Relaxed structures from a DFT study of interstitial Rh in SiC (P63mc)

They can include metastable forms and reference structures, such as a clean host or a free molecule. Learned potentials proposed many of the starting structures, and made any amorphous part.

A periodic cell (C200RhSi200, charge -1), relaxed in r2SCAN:
401
Lattice="15.3893 0 0 -7.6947 13.3275 0 0 0 20.1545" pbc="T T T"
Si 6.168 -0.001 0.007
Si 9.233 0.001 0.001
Si 12.299 -0.001 0.007
Si -1.534 2.663 -0.001
Si 4.611 2.663 -0.001
Si 7.694 2.666 -0.001
Si 10.772 2.666 -0.001
Si -3.078 5.331 -0.001
Si -0.005 5.343 0.007
Si 3.082 5.343 0.007
Si 6.155 5.331 -0.001
Si 9.233 5.331 -0.001
Si -4.617 7.997 -0.001
Si -1.54 7.996 0.001
Si 1.538 7.998 0.004
Si 4.617 7.996 0.001
Si 7.694 7.997 -0.001
Si -6.156 10.668 -0.001
Si -3.071 10.653 0.007
Si 0 10.662 0.004
Si 3.076 10.662 0.004
Si 6.147 10.653 0.007
Rh 1.538 0.889 1.281
C 9.233 0 1.89
C 4.651 2.686 1.886
C 7.701 2.667 1.89
C 10.765 2.667 1.89
C 13.815 2.686 1.886
C 6.16 5.337 1.89
C 9.233 5.331 1.889
C 12.306 5.337 1.89
C -0.013 5.367 1.896
C 3.09 5.367 1.896
C -1.539 7.997 1.89
C 1.538 8.003 1.894
C 4.616 7.997 1.89
C 7.692 7.99 1.89
C 10.774 7.99 1.89
C -3.053 10.634 1.896
C 6.13 10.634 1.896
C 9.233 10.623 1.886
C 0.004 10.66 1.894
C 3.072 10.66 1.894
C -1.502 13.321 1.896
C 4.579 13.321 1.896
C 1.538 2.859 1.964
C -4.451 13.232 1.964
C 7.527 13.232 1.964
Si 6.169 1.771 2.52
Si 9.233 1.777 2.519
Si 12.297 1.771 2.52
Si 7.694 4.443 2.518
Si 10.771 4.443 2.518
Si -1.541 4.458 2.52
Si 1.538 4.515 2.546
Si 4.617 4.458 2.52
Si -3.078 7.108 2.519
Si -0.007 7.122 2.523
Si 3.084 7.122 2.523
Si 6.155 7.108 2.519
Si 9.233 7.108 2.518
Si -4.605 9.765 2.52
Si -1.53 9.761 2.523
Si 1.538 9.774 2.522
Si 4.607 9.761 2.523
Si 7.682 9.765 2.52
Si -3.016 12.404 2.546
Si 0.015 12.438 2.523
Si 3.062 12.438 2.523
Si 6.093 12.404 2.546
Si -0.079 1.823 2.587
Si 3.156 1.823 2.587
Si -6.156 12.349 2.587
C 6.157 1.775 4.421
C 9.233 1.777 4.417
C 12.309 1.775 4.421
C -1.539 4.446 4.421
C 4.615 4.446 4.421
C 7.694 4.443 4.416
C 10.772 4.443 4.416
C 1.538 4.478 4.442
C -3.078 7.109 4.417
C -0.002 7.116 4.421
C 3.079 7.116 4.421
C 6.155 7.109 4.417
C 9.233 7.108 4.416
C -4.614 9.773 4.421
C -1.534 9.769 4.421
C 1.538 9.774 4.42
C 4.611 9.769 4.421
C 7.691 9.773 4.421
C -3.048 12.422 4.442
C 0.007 12.437 4.421
C 3.07 12.437 4.421
C 6.125 12.422 4.442
C -0.01 1.783 4.457
C 3.087 1.783 4.457
C -6.156 12.428 4.457
Si 9.233 -0.001 5.042
Si 1.538 2.684 5.037
Si 7.695 2.665 5.039
Si 10.772 2.665 5.039
Si -3.078 5.332 5.039
Si -0.002 5.342 5.05
Si 3.078 5.342 5.05
Si 6.155 5.332 5.039
Si 9.233 5.331 5.037
Si -4.617 7.997 5.039
Si -1.539 7.997 5.042
Si 1.538 7.999 5.041
Si 4.615 7.997 5.042
Si 7.693 7.997 5.039
Si -3.07 10.656 5.05
Si 0.001 10.661 5.041
Si 3.075 10.661 5.041
Si 6.147 10.656 5.05
Si -4.602 13.319 5.037
Si -1.53 13.324 5.05
Si 4.607 13.324 5.05
Si 7.678 13.319 5.037
Si 4.624 2.67 5.055
Si 13.842 2.67 5.055
Si 9.233 10.654 5.055
C 6.161 0.002 6.939
C 9.233 0.002 6.933
C 12.305 0.002 6.938
C 1.538 2.671 6.933
C 4.622 2.669 6.941
C 7.695 2.667 6.931
C 10.771 2.667 6.931
C 13.844 2.669 6.941
C -0.005 5.335 6.939
C 3.082 5.335 6.939
C 6.157 5.332 6.931
C 9.233 5.331 6.929
C 12.309 5.332 6.931
C -1.541 7.996 6.933
C 1.538 7.998 6.932
C 4.617 7.996 6.933
C 7.694 7.995 6.931
C 10.772 7.995 6.931
C -3.077 10.657 6.938
C 0 10.662 6.932
C 3.077 10.662 6.932
C 6.154 10.657 6.938
C 9.233 10.656 6.941
C -4.613 13.325 6.933
C 7.689 13.325 6.933
Si 1.538 0.889 7.552
Si 4.618 0.888 7.561
Si 7.696 0.891 7.563
Si 10.77 0.891 7.563
Si 13.848 0.888 7.561
Si -0.001 3.556 7.561
Si 3.078 3.556 7.561
Si 6.158 3.556 7.563
Si 9.233 3.555 7.559
Si 12.308 3.556 7.563
Si -1.542 6.221 7.563
Si 1.538 6.221 7.562
Si 4.619 6.221 7.563
Si 7.695 6.219 7.559
Si 10.771 6.219 7.559
Si -3.079 8.883 7.563
Si -0.001 8.885 7.56
Si 3.078 8.885 7.56
Si 6.156 8.883 7.563
Si 9.233 8.882 7.563
Si -4.616 11.55 7.561
Si 7.693 11.55 7.561
Si -1.539 11.55 7.562
Si 1.538 11.552 7.56
Si 4.615 11.55 7.562
C 1.538 0.889 9.451
C 4.618 0.89 9.456
C 7.696 0.891 9.457
C 10.77 0.891 9.457
C 13.848 0.889 9.456
C -0.002 3.556 9.456
C 3.079 3.556 9.456
C 6.158 3.556 9.457
C 9.233 3.555 9.455
C 12.308 3.556 9.457
C -1.542 6.22 9.457
C 1.538 6.221 9.457
C 4.619 6.22 9.457
C 7.695 6.219 9.455
C 10.771 6.219 9.455
C -3.079 8.883 9.457
C -0.001 8.885 9.456
C 3.078 8.885 9.456
C 6.156 8.883 9.457
C 9.233 8.882 9.457
C -4.617 11.549 9.456
C 7.694 11.549 9.456
C -1.539 11.551 9.456
C 1.538 11.552 9.456
C 4.616 11.55 9.456
Si 0 0 10.073
Si 3.077 0 10.073
Si 6.157 0.001 10.076
Si 9.233 0.001 10.079
Si 12.309 0.001 10.076
Si -1.541 2.667 10.076
Si 1.538 2.666 10.073
Si 4.618 2.667 10.076
Si 7.696 2.667 10.079
Si 10.771 2.667 10.079
Si -0.002 5.332 10.076
Si 3.079 5.332 10.076
Si 6.157 5.332 10.079
Si 9.233 5.331 10.078
Si 12.309 5.332 10.079
Si -1.54 7.996 10.079
Si 1.538 7.997 10.078
Si 4.617 7.996 10.079
Si 7.694 7.995 10.079
Si 10.772 7.995 10.079
Si -6.156 10.661 10.076
Si -3.078 10.661 10.076
Si 0 10.662 10.078
Si 3.077 10.662 10.078
Si 6.155 10.661 10.076
C 3.079 0 11.959
C 6.158 0.001 11.962
C 9.233 0.001 11.966
C 12.308 0.001 11.962
C 15.388 0 11.959
C 1.538 2.667 11.959
C 4.618 2.667 11.963
C 7.695 2.667 11.967
C 10.771 2.667 11.967
C 13.848 2.667 11.963
C -3.08 5.332 11.967
C -0.002 5.333 11.962
C 3.079 5.333 11.962
C 6.156 5.332 11.967
C 9.233 5.331 11.967
C -4.617 7.995 11.967
C -1.54 7.997 11.966
C 1.538 7.998 11.966
C 4.616 7.997 11.966
C 7.694 7.995 11.967
C -3.077 10.66 11.962
C 0 10.662 11.966
C 3.077 10.662 11.966
C 6.154 10.66 11.962
C 9.233 10.66 11.963
Si -0.002 1.778 12.588
Si 3.078 1.778 12.588
Si 6.156 1.777 12.594
Si 9.233 1.777 12.598
Si 12.31 1.777 12.594
Si -1.54 4.444 12.594
Si 1.538 4.447 12.588
Si 4.617 4.444 12.594
Si 7.694 4.443 12.598
Si 10.772 4.443 12.598
Si -3.078 7.108 12.598
Si 0 7.109 12.596
Si 3.077 7.109 12.596
Si 6.155 7.108 12.598
Si 9.233 7.108 12.598
Si -4.617 9.773 12.594
Si -1.539 9.773 12.596
Si 1.538 9.774 12.597
Si 4.615 9.773 12.596
Si 7.693 9.773 12.594
Si -6.156 12.438 12.588
Si -3.075 12.438 12.588
Si 0 12.439 12.596
Si 3.076 12.439 12.596
Si 6.152 12.438 12.588
C -0.002 1.778 14.476
C 3.079 1.778 14.476
C 6.157 1.777 14.487
C 9.233 1.777 14.492
C 12.309 1.777 14.487
C -1.54 4.445 14.487
C 4.616 4.445 14.487
C 7.694 4.443 14.492
C 10.772 4.443 14.492
C 1.538 4.452 14.475
C -3.078 7.109 14.492
C 0 7.111 14.489
C 3.077 7.111 14.489
C 6.155 7.109 14.492
C 9.233 7.108 14.492
C -4.616 9.773 14.487
C -1.537 9.773 14.489
C 1.538 9.774 14.492
C 4.614 9.773 14.489
C 7.693 9.773 14.487
C -6.156 12.438 14.476
C -3.071 12.435 14.475
C 0.002 12.438 14.489
C 3.075 12.438 14.489
C 6.147 12.435 14.475
Si 9.233 -0.001 15.115
Si -1.539 2.666 15.106
Si 1.538 2.675 15.091
Si 4.616 2.666 15.106
Si 7.694 2.665 15.116
Si 10.772 2.665 15.116
Si -3.078 5.331 15.116
Si 0 5.335 15.109
Si 3.076 5.334 15.109
Si 6.154 5.331 15.116
Si 9.233 5.331 15.117
Si -4.617 7.998 15.116
Si -1.538 7.997 15.115
Si 1.538 7.998 15.116
Si 4.615 7.997 15.115
Si 7.694 7.998 15.116
Si -6.156 10.663 15.106
Si -3.075 10.662 15.109
Si 0 10.662 15.116
Si 3.077 10.662 15.116
Si 6.152 10.662 15.109
Si -4.609 13.323 15.091
Si -1.537 13.326 15.109
Si 4.614 13.325 15.109
Si 7.686 13.323 15.091
C 9.233 -0.001 17.003
C 1.538 2.681 16.961
C 4.619 2.667 16.99
C 7.694 2.665 17.003
C 10.772 2.666 17.003
C 13.847 2.667 16.99
C -3.078 5.332 17.003
C -0.001 5.336 16.995
C 3.078 5.336 16.995
C 6.155 5.332 17.003
C 9.233 5.331 17.004
C -4.617 7.997 17.003
C -1.538 7.997 17.003
C 1.538 7.998 17.004
C 4.615 7.997 17.003
C 7.694 7.997 17.003
C -3.074 10.66 16.995
C 0 10.662 17.004
C 3.077 10.662 17.004
C 6.151 10.66 16.995
C 9.233 10.659 16.99
C -4.604 13.32 16.961
C -1.535 13.326 16.995
C 4.612 13.326 16.995
C 7.681 13.32 16.961
Si 1.538 0.889 17.556
Si 4.619 0.89 17.616
Si 7.694 0.888 17.635
Si 10.772 0.888 17.635
Si 13.847 0.89 17.616
Si -0.003 3.556 17.616
Si 3.079 3.556 17.616
Si 6.154 3.554 17.635
Si 9.233 3.554 17.636
Si 12.312 3.554 17.635
Si -1.539 6.221 17.635
Si 1.538 6.219 17.634
Si 4.615 6.221 17.635
Si 7.694 6.22 17.636
Si 10.772 6.22 17.635
Si -3.077 8.886 17.635
Si 0 8.886 17.637
Si 3.077 8.886 17.637
Si 6.154 8.886 17.635
Si 9.233 8.887 17.635
Si -4.617 11.548 17.616
Si 7.694 11.548 17.616
Si -1.54 11.551 17.634
Si 1.538 11.551 17.637
Si 4.617 11.551 17.635
C 1.538 0.889 19.331
C 4.649 0.894 19.508
C 7.7 0.889 19.529
C 10.766 0.889 19.529
C 13.817 0.894 19.508
C -0.021 3.58 19.508
C 3.098 3.58 19.508
C 6.155 3.555 19.529
C 9.233 3.555 19.53
C 12.311 3.555 19.529
C -1.542 6.225 19.529
C 1.538 6.223 19.531
C 4.619 6.225 19.529
C 7.695 6.22 19.53
C 10.771 6.22 19.53
C -3.075 8.88 19.529
C 0 8.886 19.532
C 3.077 8.886 19.532
C 6.152 8.88 19.529
C 9.233 8.885 19.529
C -4.606 11.52 19.508
C -1.537 11.549 19.531
C 4.613 11.549 19.531
C 7.683 11.52 19.508
C 1.538 11.551 19.532
Si 1.538 2.747 20.093
Si -4.547 13.287 20.092
Si 7.624 13.287 20.092
